Relaxed crystal structures

Ta2TeSe2 (P21/m), relaxed in r2SCAN:
{"group": "P2_1/m", "cell": {"a": 6.721, "b": 3.548, "c": 9.533, "beta": 105.01}, "sites": [["Ta", "2e", 0.1138, 0.25, 0.1256], ["Ta", "2e", 0.335, 0.25, 0.5079], ["Te", "2e", 0.9813, 0.25, 0.6608], ["Se", "2e", 0.5119, 0.25, 0.2974], ["Se", "2e", 0.729, 0.25, 0.0067]]}

Nb2CSe2 (P-3m1), relaxed in r2SCAN:
{"group": "P-3m1", "cell": {"a": 3.334, "c": 9.347}, "sites": [["C", "1a", 0, 0, 0], ["Nb", "2d", "1/3", "2/3", 0.1242], ["Se", "2d", "1/3", "2/3", 0.6848]]}

Ti2CSe2 (P-3m1), relaxed in r2SCAN:
{"group": "P-3m1", "cell": {"a": 3.255, "c": 9.335}, "sites": [["C", "1a", 0, 0, 0], ["Ti", "2d", "1/3", "2/3", 0.1267], ["Se", "2d", "1/3", "2/3", 0.6912]]}

Nb2CSe2 (R-3m), relaxed in r2SCAN:
{"group": "R-3m", "cell": {"a": 3.297, "c": 28.398}, "sites": [["C", "3a", 0, 0, 0], ["Nb", "6c", 0, 0, 0.2907], ["Se", "6c", 0, 0, 0.1057]]}

V2CSe2 (P-3m1), relaxed in r2SCAN:
{"group": "P-3m1", "cell": {"a": 3.129, "c": 9.134}, "sites": [["C", "1a", 0, 0, 0], ["V", "2d", "1/3", "2/3", 0.1153], ["Se", "2d", "1/3", "2/3", 0.6971]]}

V2SiSe2 (P-3m1), no spin, relaxed in r2SCAN:
{"group": "P-3m1", "cell": {"a": 3.421, "c": 9.13}, "sites": [["Si", "1a", 0, 0, 0], ["V", "2d", "1/3", "2/3", 0.1485], ["Se", "2d", "1/3", "2/3", 0.6824]]}

Nb2PSe2 (P63/mmc), relaxed in r2SCAN:
{"group": "P6_3/mmc", "cell": {"a": 3.407, "c": 19.735}, "sites": [["P", "2c", "1/3", "2/3", 0.25], ["Nb", "4e", 0, 0, 0.1668], ["Se", "4f", "1/3", "2/3", 0.0813]]}

NbSe2 (P63/mmc), no spin, relaxed in r2SCAN:
{"group": "P6_3/mmc", "cell": {"a": 3.48, "c": 13.197}, "sites": [["Nb", "2b", 0, 0, 0.25], ["Se", "4f", "1/3", "2/3", 0.1242]]}

Nb2AsSe2 (P63/mmc), relaxed in r2SCAN:
{"group": "P6_3/mmc", "cell": {"a": 3.447, "c": 19.951}, "sites": [["As", "2c", "1/3", "2/3", 0.25], ["Nb", "4e", 0, 0, 0.1629], ["Se", "4f", "1/3", "2/3", 0.0797]]}

Nb2SiSe2 (P63/mmc), relaxed in r2SCAN:
{"group": "P6_3/mmc", "cell": {"a": 3.318, "c": 20.975}, "sites": [["Si", "2c", "1/3", "2/3", 0.25], ["Nb", "4e", 0, 0, 0.1614], ["Se", "4f", "1/3", "2/3", 0.08]]}

Nb2PSe2 (R-3m), relaxed in r2SCAN:
{"group": "R-3m", "cell": {"a": 3.474, "c": 29.253}, "sites": [["P", "3a", 0, 0, 0], ["Nb", "6c", 0, 0, 0.3845], ["Se", "6c", 0, 0, 0.1095]]}

Ti2PSe2 (R-3m), relaxed in r2SCAN:
{"group": "R-3m", "cell": {"a": 3.528, "c": 27.576}, "sites": [["P", "3a", 0, 0, 0], ["Ti", "6c", 0, 0, 0.3848], ["Se", "6c", 0, 0, 0.2257]]}

Nb2PSe2 (P63/mmc), relaxed in PBEsol:
{"group": "P6_3/mmc", "cell": {"a": 3.358, "c": 19.065}, "sites": [["P", "2c", "1/3", "2/3", 0.25], ["Nb", "4e", 0, 0, 0.164], ["Se", "4f", "1/3", "2/3", 0.0753]]}

Nb2PSe2 (P21/m), relaxed in r2SCAN:
{"group": "P2_1/m", "cell": {"a": 6.386, "b": 3.47, "c": 9.311, "beta": 104.8}, "sites": [["Nb", "2e", 0.125, 0.25, 0.1457], ["Nb", "2e", 0.2066, 0.25, 0.4972], ["P", "2e", 0.9834, 0.25, 0.6802], ["Se", "2e", 0.5161, 0.25, 0.3362], ["Se", "2e", 0.7277, 0.25, 0.0094]]}

Nb2PSe2 (R3m), relaxed in r2SCAN:
{"group": "R3m", "cell": {"a": 3.407, "c": 29.983}, "sites": [["P", "3a", 0, 0, 0], ["Nb", "3a", 0, 0, 0.388], ["Nb", "3a", 0, 0, 0.2787], ["Se", "3a", 0, 0, 0.111], ["Se", "3a", 0, 0, 0.889]]}
